Relaxed crystal structures

Y2Ni2Sn (Immm), relaxed in PBE:
{"group": "Immm", "cell": {"a": 4.276, "b": 5.663, "c": 8.332}, "sites": [["Y", "4j", 0.5, 0, 0.2969], ["Ni", "4h", 0, 0.2109, 0.5], ["Sn", "2a", 0, 0, 0]]}

K2Pd2Sn (Immm), relaxed in r2SCAN:
{"group": "Immm", "cell": {"a": 4.353, "b": 5.708, "c": 11.032}, "sites": [["K", "4j", 0.5, 0, 0.2937], ["Pd", "4h", 0, 0.241, 0.5], ["Sn", "2a", 0, 0, 0]]}

K2SnAs2 (Ibam), relaxed in r2SCAN:
{"group": "Ibam", "cell": {"a": 7.254, "b": 13.516, "c": 6.922}, "sites": [["K", "8j", 0.1591, 0.356, 0], ["As", "8j", 0.1886, 0.1068, 0], ["Sn", "4a", 0, 0, 0.25]]}

Na2Pd2Sn (P-3m1), relaxed in r2SCAN:
{"group": "P-3m1", "cell": {"a": 4.598, "c": 5.936}, "sites": [["Na", "2d", "1/3", "2/3", 0.3725], ["Pd", "2d", "1/3", "2/3", 0.9073], ["Sn", "1a", 0, 0, 0]]}

Li2Pd2Sn (P-3m1), relaxed in r2SCAN:
{"group": "P-3m1", "cell": {"a": 4.542, "c": 5.123}, "sites": [["Li", "2d", "1/3", "2/3", 0.3811], ["Pd", "2d", "1/3", "2/3", 0.8937], ["Sn", "1a", 0, 0, 0]]}

Mg2Pd2Sn (P-3m1), relaxed in r2SCAN:
{"group": "P-3m1", "cell": {"a": 4.492, "c": 5.504}, "sites": [["Mg", "2d", "1/3", "2/3", 0.3518], ["Pd", "2d", "1/3", "2/3", 0.8493], ["Sn", "1a", 0, 0, 0]]}

Na2Pd2Sn (R-3m), relaxed in r2SCAN:
{"group": "R-3m", "cell": {"a": 4.569, "c": 16.907}, "sites": [["Na", "6c", 0, 0, 0.2044], ["Pd", "6c", 0, 0, 0.3706], ["Sn", "3a", 0, 0, 0]]}

K2Pd2Sn (P-3m1), relaxed in r2SCAN:
{"group": "P-3m1", "cell": {"a": 4.6, "c": 10.155}, "sites": [["K", "2d", "1/3", "2/3", 0.271], ["Pd", "2d", "1/3", "2/3", 0.9579], ["Sn", "1a", 0, 0, 0]]}

Li2Ag2Sn (R3m), relaxed in r2SCAN:
{"group": "R3m", "cell": {"a": 4.664, "c": 13.961}, "sites": [["Sn", "3a", 0, 0, 0], ["Li", "3a", 0, 0, 0.1989], ["Ag", "3a", 0, 0, 0.3957], ["Li", "3a", 0, 0, 0.601], ["Ag", "3a", 0, 0, 0.8004]]}

Li2Pd2Sn (R-3m), relaxed in r2SCAN:
{"group": "R-3m", "cell": {"a": 4.442, "c": 27.404}, "sites": [["Li", "3a", 0, 0, 0], ["Pd", "6c", 0, 0, 0.0977], ["Li", "6c", 0, 0, 0.2018], ["Pd", "6c", 0, 0, 0.3019], ["Sn", "6c", 0, 0, 0.4005], ["Li", "3b", 0, 0, 0.5]]}

Li2Pd2Sn (R3m), relaxed in r2SCAN:
{"group": "R3m", "cell": {"a": 4.419, "c": 27.075}, "sites": [["Sn", "3a", 0, 0, 0], ["Li", "3a", 0, 0, 0.1017], ["Li", "3a", 0, 0, 0.205], ["Pd", "3a", 0, 0, 0.3016], ["Li", "3a", 0, 0, 0.4023], ["Pd", "3a", 0, 0, 0.5033], ["Li", "3a", 0, 0, 0.5999], ["Pd", "3a", 0, 0, 0.7029], ["Sn", "3a", 0, 0, 0.804], ["Pd", "3a", 0, 0, 0.9025]]}

Li2Pd2Sn (R3m), relaxed in r2SCAN:
{"group": "R3m", "cell": {"a": 4.412, "c": 54.779}, "sites": [["Sn", "3a", 0, 0, 0], ["Li", "3a", 0, 0, 0.0505], ["Li", "3a", 0, 0, 0.1014], ["Pd", "3a", 0, 0, 0.1487], ["Li", "3a", 0, 0, 0.1981], ["Sn", "3a", 0, 0, 0.2499], ["Li", "3a", 0, 0, 0.3017], ["Pd", "3a", 0, 0, 0.352], ["Sn", "3a", 0, 0, 0.4017], ["Pd", "3a", 0, 0, 0.4505], ["Sn", "3a", 0, 0, 0.4991], ["Li", "3a", 0, 0, 0.5504], ["Pd", "3a", 0, 0, 0.5995], ["Pd", "3a", 0, 0, 0.6517], ["Li", "3a", 0, 0, 0.7014], ["Pd", "3a", 0, 0, 0.7515], ["Li", "3a", 0, 0, 0.7987], ["Pd", "3a", 0, 0, 0.8478], ["Pd", "3a", 0, 0, 0.9], ["Li", "3a", 0, 0, 0.9487]]}

Na2Pd2Sn (P-3m1), relaxed in r2SCAN:
{"group": "P-3m1", "cell": {"a": 9.401, "c": 5.434}, "sites": [["Sn", "1a", 0, 0, 0], ["Sn", "3e", 0.5, 0, 0], ["Pd", "2d", "1/3", "2/3", 0.1591], ["Pd", "6i", 0.1696, 0.8304, 0.9875], ["Na", "2d", "1/3", "2/3", 0.6605], ["Na", "6h", 0.3112, 0, 0.5]]}

Na2Pd2Sn (R-3m), relaxed in r2SCAN:
{"group": "R-3m", "cell": {"a": 8.279, "c": 15.446}, "sites": [["Na", "18h", 0.1325, 0.8675, 0.1701], ["Pd", "18f", 0.3326, 0, 0], ["Sn", "3a", 0, 0, 0], ["Sn", "6c", 0, 0, 0.355]]}
